Relaxed point defects in KScC2O6 (R-3)

Each is one defect in a periodic cell, named by the atoms that it adds and removes. Nearby atoms may have rearranged, and its site needn't be the most stable one. Unless it was free, the lattice is the bulk crystal's, which may come from another functional.

B in place of one C atom (BC11K6O36Sc6, charge -1), loosely relaxed in r2SCAN:
60
Lattice="-2.5178 -7.2682 5.8252 -7.5533 1.4536 5.8252 -7.5533 -1.4536 -5.8252" pbc="T T T"
K -7.54 -1.452 -5.786
Sc -10.029 -2.896 -2.87
O -8.821 -6.118 -1.71
O -8.57 -2.367 -1.661
O -6.249 -1.875 -1.664
O -11.371 -1.764 -1.699
B -7.551 -1.447 -1.674
K -12.57 -4.324 0.023
K -7.572 -4.297 -0.004
K -10.014 -0.063 -0.021
K -5.094 -0.041 -0.036
C -12.596 -7.278 1.69
C -7.558 -7.258 1.682
O -8.799 -6.93 1.654
O -11.698 -6.356 1.679
O -6.655 -6.334 1.676
O -9.742 -4.152 1.692
O -4.684 -4.151 1.689
C -15.098 -2.909 1.69
C -10.084 -2.916 1.727
C -5.027 -2.906 1.721
O -11.319 -2.574 1.694
O -6.279 -2.595 1.734
O -14.185 -2.008 1.655
O -9.168 -1.998 1.74
O -4.133 -1.993 1.684
O -12.241 0.227 1.659
O -7.198 0.214 1.715
O -2.189 0.205 1.66
Sc -5.045 -5.823 2.895
Sc -7.559 -1.459 2.925
Sc -10.069 -5.869 2.957
Sc -12.619 -1.406 2.954
O -15.482 -7.474 4.126
O -5.404 -7.495 4.11
O -13.459 -5.318 4.099
O -8.417 -5.26 4.126
O -3.396 -5.341 4.119
O -6.273 -4.657 4.136
O -11.335 -4.638 4.115
C -12.588 -4.363 4.093
C -2.527 -4.388 4.094
C -7.524 -4.343 4.128
O -2.924 -3.17 4.099
O -12.976 -3.141 4.12
O -10.915 -0.952 4.114
O -8.796 -0.282 4.149
C -10.054 -0.003 4.107
C -5.058 0.008 4.119
O -10.363 -7.377 4.168
O -7.875 -3.104 4.185
O -5.957 -0.911 4.166
K -10.076 -2.907 5.834
C -10.073 -5.82 7.535
O -11.32 -5.503 7.498
O -6.292 -5.5 7.496
O -9.178 -4.895 7.509
O -7.21 -2.702 7.507
O -8.789 -1.129 7.497
Sc -7.551 -4.363 8.728

B in place of one C atom (BC11K6O36Sc6, charge +1), loosely relaxed in r2SCAN:
60
Lattice="-2.5178 -7.2682 5.8252 -7.5533 1.4536 5.8252 -7.5533 -1.4536 -5.8252" pbc="T T T"
O -8.868 -6.079 -1.719
O -11.379 -1.75 -1.688
B -7.735 -1.686 -1.604
O -6.354 -1.462 -1.57
O -8.652 -2.556 -1.542
K -7.468 -4.527 -0.012
K -0.051 -0.054 0.03
O -11.308 -2.604 1.549
O -8.765 -6.919 1.607
O -4.747 -4.17 1.639
O -9.658 -4.091 1.607
C -10.038 -2.86 1.622
C -7.537 -7.295 1.662
O -6.595 -6.431 1.661
C -5.11 -2.937 1.679
O -6.359 -2.628 1.675
O -1.304 -2.599 1.725
O -4.22 -2.005 1.663
O -9.196 -1.91 1.676
O -12.29 0.17 1.652
O -7.176 0.219 1.689
C -12.566 -7.273 1.784
O -11.594 -6.427 1.769
O -14.737 -4.077 1.77
C -15.159 -2.866 1.82
O -2.238 0.192 1.759
O -14.312 -1.891 1.917
Sc -9.972 -5.711 2.786
Sc -12.48 -1.522 2.783
Sc -15.133 -5.775 2.946
Sc -5.009 -5.833 2.888
Sc -2.649 -1.524 2.919
Sc -7.541 -1.431 2.918
O -5.407 -7.482 4.123
O -3.404 -5.392 4.127
O -8.424 -5.281 4.069
O -11.333 -4.822 4.105
O -6.285 -4.677 4.089
C -12.55 -4.383 4.113
C -7.526 -4.352 4.074
C -2.582 -4.403 4.086
O -3.035 -3.202 4.072
O -12.768 -3.111 4.092
O -7.888 -3.121 4.121
O -11.028 -0.908 4.105
O -8.874 -0.345 4.11
C -10.108 0.004 4.094
C -5.067 0.036 4.138
O -9.983 -7.581 4.158
O -15.475 -7.445 4.165
O -13.529 -5.203 4.208
O -5.975 -0.881 4.169
K -12.614 -7.208 5.812
K -5.114 -2.973 5.834
K -10.097 -2.914 5.805
K -7.437 -7.115 5.929
C -10.036 -5.809 7.522
O -11.28 -5.485 7.484
O -9.13 -4.893 7.501
O -6.222 -5.393 7.585

B in place of one C atom (BC11K6O36Sc6, atomic moments summing to 0.9 μB), loosely relaxed in r2SCAN:
60
Lattice="-2.5178 -7.2682 5.8252 -7.5533 1.4536 5.8252 -7.5533 -1.4536 -5.8252" pbc="T T T"
K -7.549 -1.462 -5.799
O -8.819 -6.125 -1.708
O -11.359 -1.781 -1.701
B -7.555 -1.462 -1.652
O -8.602 -2.315 -1.619
O -6.288 -1.938 -1.635
K -12.587 -4.373 0.007
K -7.539 -4.35 -0.023
K -10.058 -0.009 -0.014
K -5.049 -0.011 -0.017
C -12.597 -7.281 1.714
C -7.548 -7.257 1.7
O -8.788 -6.92 1.662
O -11.681 -6.377 1.73
O -6.635 -6.352 1.673
O -4.692 -4.162 1.677
O -9.705 -4.136 1.671
C -15.087 -2.914 1.71
C -10.05 -2.898 1.697
C -5.043 -2.925 1.711
O -11.295 -2.581 1.653
O -6.289 -2.609 1.723
O -14.166 -2.018 1.664
O -9.155 -1.975 1.712
O -4.145 -2.004 1.674
O -12.255 0.221 1.707
O -7.189 0.21 1.717
O -2.202 0.198 1.675
Sc -10.051 -5.802 2.904
Sc -5.025 -5.827 2.901
Sc -12.565 -1.466 2.896
Sc -7.544 -1.452 2.93
Sc -2.534 -1.466 2.912
O -15.453 -7.475 4.134
O -5.386 -7.492 4.112
O -13.479 -5.29 4.115
O -8.428 -5.263 4.108
O -3.396 -5.325 4.112
O -11.335 -4.682 4.116
O -6.279 -4.678 4.117
C -12.582 -4.37 4.093
C -7.523 -4.351 4.107
C -2.52 -4.383 4.089
O -2.899 -3.155 4.095
O -12.924 -3.131 4.109
O -10.942 -0.936 4.1
O -8.808 -0.308 4.143
C -10.057 -0.004 4.099
C -5.047 0.005 4.118
O -10.268 -7.39 4.205
O -7.866 -3.112 4.157
O -5.951 -0.908 4.157
K -10.054 -2.901 5.833
C -10.063 -5.823 7.543
O -11.31 -5.51 7.51
O -6.284 -5.486 7.502
O -9.168 -4.898 7.518
O -7.217 -2.706 7.506
O -8.771 -1.112 7.549
Sc -7.552 -4.365 8.732
